Relaxed surfaces of TaNb2O6 (P42/mnm)

Miller indices refer to the conventional cell with roughly a = 4.9 Å, c = 8.8 Å. A slab's termination, or an adsorbate's site, needn't be the most stable one. Unless it was free, the lattice is the bulk crystal's, which may come from another functional.

A (110) slab with H added as an adsorbate (1 H, 24 Nb, 72 O and 12 Ta atoms), relaxed in r2SCAN with the first 66 atoms held:
109
Lattice="6.9617 0 0 0 17.6465 0 0 0 24.9279" pbc="T T F"
O 0.132 2.861 6.307
O 0.132 14.78 6.307
O 6.557 17.644 6.294
O 0.013 5.869 6.45
O 0.016 8.82 6.526
O 0.013 11.772 6.45
O 2.213 1.423 7.438
O 2.213 16.218 7.438
Ta 0.014 4.238 7.526
Ta 0.014 13.403 7.526
Nb 0.162 1.303 7.597
O 4.859 1.499 7.555
O 1.973 4.43 7.597
O 5.019 4.397 7.556
O 2.144 7.401 7.561
O 4.844 7.403 7.555
O 2.144 10.24 7.561
O 4.844 10.238 7.555
O 1.973 13.211 7.597
O 5.019 13.244 7.556
O 4.859 16.141 7.555
Nb 0.162 16.338 7.597
Nb 3.498 5.706 7.727
Nb 0.015 7.292 7.653
Nb 0.015 10.349 7.653
Nb 3.498 11.935 7.727
Ta 3.647 17.644 7.753
Nb 3.496 3.084 7.912
Ta 3.493 8.82 7.902
Nb 3.496 14.556 7.912
O 0.026 2.949 9.063
O 0.007 5.872 9.106
O 0.007 11.769 9.106
O 0.026 14.692 9.063
O 0.006 8.82 9.156
O 6.923 17.644 9.167
O 3.496 5.883 9.63
O 3.496 11.758 9.63
O 3.507 17.644 9.577
O 3.49 8.82 9.737
O 3.481 2.957 9.789
O 3.481 14.684 9.789
Nb 3.484 1.297 11.183
O 1.388 1.425 11.169
O 5.58 1.425 11.196
Nb 0.003 3.081 11.183
O 1.554 4.352 11.188
O 5.414 4.352 11.178
Ta 3.484 4.593 11.183
Nb 0.003 5.712 11.183
Nb 3.484 7.231 11.183
O 1.415 7.397 11.182
O 5.553 7.397 11.184
Ta 0.003 8.82 11.183
O 1.415 10.243 11.182
O 5.553 10.243 11.184
Nb 3.484 10.41 11.183
Nb 0.003 11.929 11.183
Ta 3.484 13.048 11.183
O 1.554 13.288 11.188
O 5.414 13.288 11.178
Nb 0.003 14.559 11.183
O 1.388 16.216 11.169
O 5.58 16.216 11.196
Nb 3.484 16.344 11.183
Ta 0.003 17.644 11.183
O 3.474 2.976 12.557
O 3.477 8.82 12.634
O 3.474 14.665 12.557
O 3.471 5.893 12.736
O 3.471 11.748 12.736
O 3.476 17.644 12.769
O 0 8.82 13.21
O 0.058 17.644 13.176
O 6.931 2.971 13.283
O 6.961 5.87 13.265
O 6.961 11.77 13.265
O 6.931 14.67 13.283
Nb 3.465 3.095 14.415
Nb 3.465 14.545 14.415
Ta 3.475 8.82 14.469
Nb 3.471 5.733 14.633
Nb 3.471 11.908 14.633
Nb 6.719 1.312 14.709
O 2.079 1.55 14.715
Nb 6.954 7.293 14.718
Nb 6.954 10.348 14.718
O 2.079 16.09 14.715
Nb 6.719 16.328 14.709
O 4.734 1.462 14.767
Ta 6.955 4.242 14.84
O 1.957 4.41 14.826
O 4.984 4.431 14.768
O 2.118 7.407 14.825
O 4.831 7.405 14.816
O 2.118 10.233 14.825
O 4.831 10.236 14.816
O 1.957 13.231 14.826
O 4.984 13.21 14.768
Ta 6.955 13.399 14.84
O 4.734 16.179 14.767
Ta 3.176 17.644 14.786
O 6.951 8.82 15.844
O 6.948 5.867 15.918
O 6.948 11.774 15.918
O 6.82 2.847 16.029
O 6.82 14.794 16.029
O 0.404 17.644 15.96
H 3.562 17.644 16.537

A (110) slab (24 Nb, 72 O and 12 Ta atoms), relaxed in r2SCAN with the first 66 atoms held:
108
Lattice="6.9617 0 0 0 17.6465 0 0 0 24.9279" pbc="T T F"
O 0.132 2.861 6.307
O 0.132 14.78 6.307
O 6.557 17.644 6.294
O 0.013 5.869 6.45
O 0.016 8.82 6.526
O 0.013 11.772 6.45
O 2.213 1.423 7.438
O 2.213 16.218 7.438
Ta 0.014 4.238 7.526
Ta 0.014 13.403 7.526
Nb 0.162 1.303 7.597
O 4.859 1.499 7.555
O 1.973 4.43 7.597
O 5.019 4.397 7.556
O 2.144 7.401 7.561
O 4.844 7.403 7.555
O 2.144 10.24 7.561
O 4.844 10.238 7.555
O 1.973 13.211 7.597
O 5.019 13.244 7.556
O 4.859 16.141 7.555
Nb 0.162 16.338 7.597
Nb 3.498 5.706 7.727
Nb 0.015 7.292 7.653
Nb 0.015 10.349 7.653
Nb 3.498 11.935 7.727
Ta 3.647 17.644 7.753
Nb 3.496 3.084 7.912
Ta 3.493 8.82 7.902
Nb 3.496 14.556 7.912
O 0.026 2.949 9.063
O 0.007 5.872 9.106
O 0.007 11.769 9.106
O 0.026 14.692 9.063
O 0.006 8.82 9.156
O 6.923 17.644 9.167
O 3.496 5.883 9.63
O 3.496 11.758 9.63
O 3.507 17.644 9.577
O 3.49 8.82 9.737
O 3.481 2.957 9.789
O 3.481 14.684 9.789
Nb 3.484 1.297 11.183
O 1.388 1.425 11.169
O 5.58 1.425 11.196
Nb 0.003 3.081 11.183
O 1.554 4.352 11.188
O 5.414 4.352 11.178
Ta 3.484 4.593 11.183
Nb 0.003 5.712 11.183
Nb 3.484 7.231 11.183
O 1.415 7.397 11.182
O 5.553 7.397 11.184
Ta 0.003 8.82 11.183
O 1.415 10.243 11.182
O 5.553 10.243 11.184
Nb 3.484 10.41 11.183
Nb 0.003 11.929 11.183
Ta 3.484 13.048 11.183
O 1.554 13.288 11.188
O 5.414 13.288 11.178
Nb 0.003 14.559 11.183
O 1.388 16.216 11.169
O 5.58 16.216 11.196
Nb 3.484 16.344 11.183
Ta 0.003 17.644 11.183
O 3.488 2.957 12.577
O 3.477 8.82 12.631
O 3.488 14.684 12.577
O 3.469 5.883 12.736
O 3.469 11.757 12.736
O 3.462 17.644 12.788
O 0 8.82 13.211
O 0.052 17.644 13.199
O 6.943 2.948 13.304
O 0.001 5.871 13.264
O 0.001 11.77 13.264
O 6.943 14.693 13.304
Nb 3.473 3.085 14.453
Ta 3.475 8.82 14.465
Nb 3.473 14.556 14.453
Nb 3.47 5.708 14.638
Nb 3.47 11.933 14.638
Ta 3.324 17.644 14.613
Nb 6.955 7.292 14.715
Nb 6.955 10.348 14.715
Nb 6.81 1.305 14.767
O 2.113 1.501 14.809
Ta 6.955 4.241 14.838
O 1.951 4.396 14.809
O 4.995 4.432 14.765
O 2.125 7.402 14.813
O 4.824 7.401 14.805
O 2.125 10.239 14.813
O 4.824 10.239 14.805
O 1.951 13.244 14.809
O 4.995 13.209 14.765
Ta 6.955 13.4 14.838
O 2.113 16.14 14.809
Nb 6.81 16.335 14.767
O 4.758 1.422 14.926
O 4.758 16.218 14.926
O 6.949 8.82 15.842
O 6.957 5.869 15.918
O 6.957 11.771 15.918
O 6.834 2.861 16.056
O 6.834 14.78 16.056
O 0.425 17.644 16.063
